Relaxed structures: P-3m1 La2O3(01-11) on P-3m1 SrZn2P2(0001)

2 cells of La2O3(01-11) on 4 of SrZn2P2(0001), with [2-1-10] along [11-20]; the film is strained by +3.7% and +1.2% in the plane and −2.9% along its normal. The learned potential PET-MAD placed the film on the substrate, for up to three pairs of terminations. DFT then relaxed up to 6 Å on each side of the interface, with the rest of the substrate held and the rest of the film rigid, and the same atoms of each slab alone.

The interface (28 La, 42 O, 32 P, 16 Sr and 32 Zn atoms), relaxed in r2SCAN+rVV10:
150
Lattice="4.0681 0 0 0 14.0922 0 0 0 60.48" pbc="T T F"
Zn 2.032 1.176 6.868
Zn 4.066 4.699 6.868
Zn 2.032 8.222 6.868
Zn 4.066 11.745 6.868
P 4.065 2.349 7.215
P 2.031 5.872 7.215
P 4.065 9.395 7.215
P 2.031 12.918 7.215
Sr 4.066 0.001 9.282
Sr 2.032 3.524 9.282
Sr 4.066 7.047 9.282
Sr 2.032 10.57 9.282
P 2.033 1.174 11.217
P 4.067 4.697 11.217
P 2.033 8.22 11.217
P 4.067 11.743 11.217
Zn 0 2.349 11.88
Zn 2.034 5.872 11.88
Zn 0 9.395 11.88
Zn 2.034 12.918 11.88
Zn 2.034 1.174 13.723
Zn 0 4.697 13.723
Zn 2.034 8.22 13.723
Zn 0 11.743 13.723
P 0 2.349 14.39
P 2.034 5.872 14.39
P 0 9.395 14.39
P 2.034 12.918 14.39
Sr 0 0 16.341
Sr 2.034 3.523 16.341
Sr 0 7.046 16.341
Sr 2.034 10.569 16.341
P 2.034 1.174 18.293
P 0 4.697 18.293
P 2.034 8.22 18.293
P 0 11.743 18.293
Zn 0 2.349 18.96
Zn 2.034 5.872 18.96
Zn 0 9.395 18.96
Zn 2.034 12.918 18.96
Zn 2.034 1.174 20.803
Zn 0 4.697 20.803
Zn 2.034 8.22 20.803
Zn 0 11.743 20.803
P 0 2.349 21.47
P 2.034 5.872 21.47
P 0 9.395 21.47
P 2.034 12.918 21.47
Sr 0 0 23.421
Sr 2.034 3.523 23.421
Sr 0 7.046 23.421
Sr 2.034 10.569 23.421
P 2.034 1.174 25.372
P 0 4.697 25.372
P 2.034 8.22 25.372
P 0 11.743 25.372
Zn 0 2.349 26.039
Zn 2.034 5.872 26.039
Zn 0 9.395 26.039
Zn 2.034 12.918 26.039
Zn 2.034 1.174 27.882
Zn 0 4.697 27.882
Zn 2.034 8.22 27.882
Zn 0 11.743 27.882
P 4.054 2.343 28.538
P 0.014 9.389 28.538
P 2.01 5.878 28.558
P 2.058 12.924 28.558
Sr 0.099 0.033 30.527
Sr 1.977 3.506 30.469
Sr 3.97 7.079 30.527
Sr 2.093 10.553 30.469
P 3.918 4.667 32.371
P 0.153 11.713 32.372
P 2.249 1.241 32.606
P 1.821 8.288 32.607
Zn 1.806 5.907 32.945
Zn 2.265 12.953 32.945
Zn 0.266 2.378 33.278
Zn 3.805 9.424 33.278
O 1.539 5.81 34.944
O 2.533 12.856 34.944
O 0.477 2.537 35.437
La 3.58 4.782 35.392
O 3.594 9.584 35.439
La 0.492 11.829 35.393
La 2.628 0.924 35.814
La 1.445 7.97 35.815
O 3.498 6.904 36.609
O 0.575 13.95 36.61
O 2.938 4.083 37.589
O 1.137 11.13 37.589
La 0.941 2.975 38.247
La 3.133 10.021 38.247
O 2.748 1.173 38.539
O 1.327 8.218 38.538
La 3.005 6.219 38.796
La 1.071 13.265 38.796
O 0.967 5.131 39.395
O 3.109 12.177 39.395
O 1.02 2.479 40.512
O 3.054 9.525 40.512
La 3.056 1.363 41.09
La 1.022 8.409 41.09
O 3.053 6.494 41.394
O 1.019 13.54 41.394
La 1.024 4.58 41.7
La 3.058 11.626 41.7
O 3.057 3.466 42.282
O 1.023 10.512 42.282
O 3.054 0.801 43.391
O 1.02 7.847 43.391
La 3.056 6.731 43.969
La 1.022 13.777 43.969
O 1.019 4.816 44.273
O 3.053 11.862 44.273
La 3.058 2.901 44.579
La 1.024 9.948 44.579
O 1.023 1.788 45.162
O 3.057 8.834 45.162
O 3.054 6.168 46.271
O 1.02 13.214 46.271
La 1.022 5.052 46.849
La 3.056 12.098 46.849
O 3.053 3.137 47.153
O 1.019 10.183 47.153
La 1.024 1.223 47.459
La 3.058 8.269 47.459
O 3.057 0.109 48.041
O 1.023 7.155 48.041
O 1.019 4.466 49.13
O 3.053 11.512 49.13
La 3.054 3.39 49.694
La 1.02 10.436 49.694
O 1.014 1.498 50.09
O 3.048 8.544 50.09
La 1.021 6.592 50.361
La 3.055 13.638 50.361
O 3.055 5.476 50.928
O 1.021 12.522 50.928
O 3.05 2.881 51.979
O 1.016 9.927 51.979
La 1.015 1.768 52.538
La 3.049 8.815 52.538
O 3.055 0.009 52.711
O 1.021 7.055 52.711
La 3.049 4.904 53.179
La 1.015 11.95 53.179
O 1.017 3.848 53.672
O 3.051 10.894 53.672

The strained slab of P-3m1 La2O3(01-11) alone (28 La and 42 O atoms), relaxed in r2SCAN+rVV10:
70
Lattice="4.0681 0 0 0 14.0922 0 0 0 32" pbc="T T F"
O 0.939 5.846 6.567
O 2.963 12.891 6.566
La 2.93 4.79 7.097
La 0.886 11.835 7.094
O 1.312 2.727 7.521
O 3.346 9.77 7.521
La 2.96 0.876 7.693
La 0.934 7.923 7.693
O 2.991 6.866 8.279
O 0.947 13.911 8.278
O 1.062 11.276 9.349
O 3.098 4.23 9.351
La 1.059 3.106 9.916
La 3.091 10.151 9.915
O 2.989 1.161 10.177
O 0.962 8.208 10.178
La 3.076 6.315 10.566
La 1.039 13.36 10.564
O 1.044 5.241 11.15
O 3.075 12.287 11.149
O 1.024 2.533 12.241
O 3.058 9.579 12.241
La 3.059 1.417 12.82
La 1.025 8.463 12.82
O 3.057 6.548 13.123
O 1.023 13.594 13.123
La 1.027 4.634 13.429
La 3.061 11.68 13.429
O 3.061 3.52 14.012
O 1.026 10.566 14.012
O 3.058 0.854 15.121
O 1.024 7.9 15.121
La 3.059 6.785 15.699
La 1.025 13.831 15.699
O 1.023 4.869 16.003
O 3.057 11.916 16.003
La 3.061 2.955 16.309
La 1.027 10.001 16.309
O 1.026 1.841 16.892
O 3.061 8.887 16.892
O 3.058 6.222 18.001
O 1.024 13.268 18.001
La 1.025 5.106 18.579
La 3.059 12.152 18.579
O 3.057 3.191 18.883
O 1.023 10.237 18.883
La 1.027 1.277 19.189
La 3.061 8.323 19.189
O 3.061 0.163 19.771
O 1.026 7.209 19.771
O 1.023 4.52 20.86
O 3.057 11.566 20.86
La 3.057 3.444 21.424
La 1.023 10.49 21.424
O 1.018 1.551 21.82
O 3.052 8.598 21.82
La 1.024 6.646 22.091
La 3.058 13.692 22.091
O 3.059 5.529 22.657
O 1.025 12.576 22.657
O 3.053 2.934 23.709
O 1.019 9.98 23.709
La 1.019 1.822 24.268
La 3.053 8.868 24.268
O 3.059 0.063 24.441
O 1.025 7.109 24.441
La 3.053 4.958 24.909
La 1.019 12.004 24.909
O 1.02 3.901 25.402
O 3.054 10.947 25.402
